Relaxed crystal structures

P2Te4O13 (P21/c), relaxed in r2SCAN+rVV10:
{"group": "P2_1/c", "cell": {"a": 11.198, "b": 4.645, "c": 22.442, "beta": 117.17}, "sites": [["P", "4e", 0.1365, 0.2425, 0.4426], ["P", "4e", 0.3025, 0.2184, 0.1775], ["Te", "4e", 0.0091, 0.6916, 0.8106], ["Te", "4e", 0.1821, 0.737, 0.5598], ["Te", "4e", 0.3491, 0.7009, 0.925], ["Te", "4e", 0.4778, 0.1979, 0.8491], ["O", "4e", 0.0113, 0.0642, 0.3982], ["O", "4e", 0.0414, 0.6677, 0.2346], ["O", "4e", 0.1057, 0.1291, 0.9982], ["O", "4e", 0.1653, 0.0208, 0.9042], ["O", "4e", 0.182, 0.0141, 0.1292], ["O", "4e", 0.194, 0.5615, 0.8473], ["O", "4e", 0.2585, 0.0398, 0.4794], ["O", "4e", 0.2702, 0.1856, 0.7322], ["O", "4e", 0.3073, 0.0259, 0.6334], ["O", "4e", 0.3505, 0.5921, 0.5721], ["O", "4e", 0.4036, 0.6558, 0.3555], ["O", "4e", 0.4349, 0.0536, 0.203], ["O", "4e", 0.4353, 0.1551, 0.4246]]}

Cs2Mo4O13 (P-1), relaxed in r2SCAN+rVV10:
{"group": "P-1", "cell": {"a": 8.347, "b": 8.601, "c": 10.301, "alpha": 105.62, "beta": 103.31, "gamma": 109.91}, "sites": [["Cs", "2i", 0.0783, 0.1282, 0.3123], ["Cs", "2i", 0.3548, 0.8127, 0.5909], ["Mo", "2i", 0.1184, 0.4348, 0.7283], ["Mo", "2i", 0.1479, 0.7157, 0.0461], ["Mo", "2i", 0.462, 0.2829, 0.9705], ["Mo", "2i", 0.4957, 0.5874, 0.2892], ["O", "2i", 0.0105, 0.7878, 0.3772], ["O", "2i", 0.0121, 0.5419, 0.6511], ["O", "2i", 0.0075, 0.776, 0.9451], ["O", "2i", 0.017, 0.4302, 0.8846], ["O", "2i", 0.2749, 0.9047, 0.1991], ["O", "2i", 0.2996, 0.7035, 0.9242], ["O", "2i", 0.3109, 0.4859, 0.6572], ["O", "2i", 0.3452, 0.0625, 0.862], ["O", "2i", 0.348, 0.3943, 0.8719], ["O", "2i", 0.3477, 0.4929, 0.3651], ["O", "2i", 0.3584, 0.621, 0.1353], ["O", "2i", 0.3848, 0.1926, 0.5912], ["O", "2i", 0.3892, 0.3082, 0.1176]]}

Bi2I4O13 (P212121), relaxed in r2SCAN+rVV10:
{"group": "P2_12_12_1", "cell": {"a": 5.649, "b": 12.315, "c": 16.805}, "sites": [["Bi", "4a", 0.2194, 0.1545, 0.1751], ["Bi", "4a", 0.2335, 0.5111, 0.2017], ["I", "4a", 0.065, 0.142, 0.9697], ["I", "4a", 0.1239, 0.5478, 0.929], ["I", "4a", 0.1898, 0.8275, 0.2352], ["I", "4a", 0.2352, 0.8329, 0.9132], ["O", "4a", 0.0238, 0.0691, 0.3996], ["O", "4a", 0.0331, 0.5071, 0.5588], ["O", "4a", 0.0417, 0.6319, 0.4255], ["O", "4a", 0.0659, 0.1658, 0.5565], ["O", "4a", 0.0827, 0.5364, 0.8213], ["O", "4a", 0.0882, 0.9412, 0.5497], ["O", "4a", 0.0858, 0.3303, 0.2033], ["O", "4a", 0.0884, 0.8442, 0.8159], ["O", "4a", 0.0963, 0.2904, 0.3935], ["O", "4a", 0.0982, 0.983, 0.2246], ["O", "4a", 0.0964, 0.1557, 0.8143], ["O", "4a", 0.1335, 0.6664, 0.2624], ["O", "4a", 0.1988, 0.7155, 0.5602]]}

Y2P4O13 (C2221), relaxed in r2SCAN+rVV10:
{"group": "C222_1", "cell": {"a": 7.004, "b": 17.257, "c": 8.564}, "sites": [["Y", "8c", 0.2505, 0.1469, 0.1467], ["P", "8c", 0.2144, 0.4355, 0.2744], ["P", "8c", 0.2402, 0.1588, 0.5014], ["O", "4b", 0, 0.4097, 0.25], ["O", "8c", 0.0783, 0.3522, 0.9037], ["O", "8c", 0.0781, 0.1576, 0.3827], ["O", "8c", 0.2034, 0.0822, 0.6054], ["O", "8c", 0.2067, 0.1177, 0.8951], ["O", "8c", 0.2326, 0.4798, 0.6982], ["O", "8c", 0.2436, 0.2269, 0.6094]]}

Bi2P4O13 (C2/c), relaxed in r2SCAN+rVV10:
{"group": "C2/c", "cell": {"a": 11.955, "b": 6.857, "c": 13.214, "beta": 106.85}, "sites": [["Bi", "8f", 0.1937, 0.0012, 0.057], ["P", "8f", 0.0102, 0.3605, 0.3635], ["P", "8f", 0.2327, 0.4962, 0.1607], ["O", "4e", 0, 0.2681, 0.25], ["O", "8f", 0.0014, 0.1974, 0.4357], ["O", "8f", 0.0983, 0.5033, 0.1586], ["O", "8f", 0.1121, 0.4977, 0.3948], ["O", "8f", 0.1955, 0.0053, 0.7251], ["O", "8f", 0.2465, 0.1796, 0.9018], ["O", "8f", 0.2517, 0.3247, 0.5998]]}

Y2P4O13 (C2/c), relaxed in r2SCAN+rVV10:
{"group": "C2/c", "cell": {"a": 11.75, "b": 6.716, "c": 12.838, "beta": 106.85}, "sites": [["Y", "8f", 0.1893, -0.0023, 0.0476], ["P", "8f", 0.0094, 0.3457, 0.3659], ["P", "8f", 0.2401, 0.4898, 0.1629], ["O", "4e", 0, 0.2479, 0.25], ["O", "8f", 0.0035, 0.1749, 0.4418], ["O", "8f", 0.1031, 0.4838, 0.1579], ["O", "8f", 0.1105, 0.4861, 0.3998], ["O", "8f", 0.19, 0.0068, 0.7196], ["O", "8f", 0.235, 0.1848, 0.9026], ["O", "8f", 0.2538, 0.3267, 0.598]]}
